Relaxed structures: CH on ZrSe2

In the stack, the two sheets are strained by up to about 3% to share a cell.

The stack (C14H14Se6Zr3), relaxed in r2SCAN+rVV10:
37
Lattice="6.6291 0 0 -3.3145 5.741 0 0 0 22.5709" pbc="T T F"
Se 2.21 0 7.01
Se -1.105 1.914 7.01
Se 2.21 3.827 7.01
Zr 0 0 8.565
Zr 3.314 1.914 8.565
Zr 0 3.827 8.565
Se 4.42 0.001 10.124
Se 1.105 1.913 10.125
Se -2.21 3.827 10.126
H 1.731 0.443 12.895
H -0.637 1.264 12.895
H 3.624 2.083 12.894
H 1.257 2.905 12.897
H -1.109 3.724 12.897
H 3.15 4.544 12.895
H 0.783 5.364 12.899
C 1.731 0.443 14.002
C -0.637 1.263 14.002
C 3.625 2.084 14.001
C 1.257 2.904 14.003
C -1.11 3.724 14.003
C 3.151 4.544 14.002
C 0.783 5.364 14.005
C 0.31 0.17 14.467
C 4.572 0.99 14.467
C 2.204 1.81 14.467
C -0.163 2.63 14.467
C 4.098 3.451 14.467
C 1.731 4.271 14.468
C -0.637 5.091 14.468
H 0.31 0.17 15.573
H 4.572 0.991 15.574
H 2.204 1.81 15.573
H -0.164 2.63 15.574
H 4.098 3.45 15.573
H 1.731 4.271 15.574
H -0.637 5.091 15.574
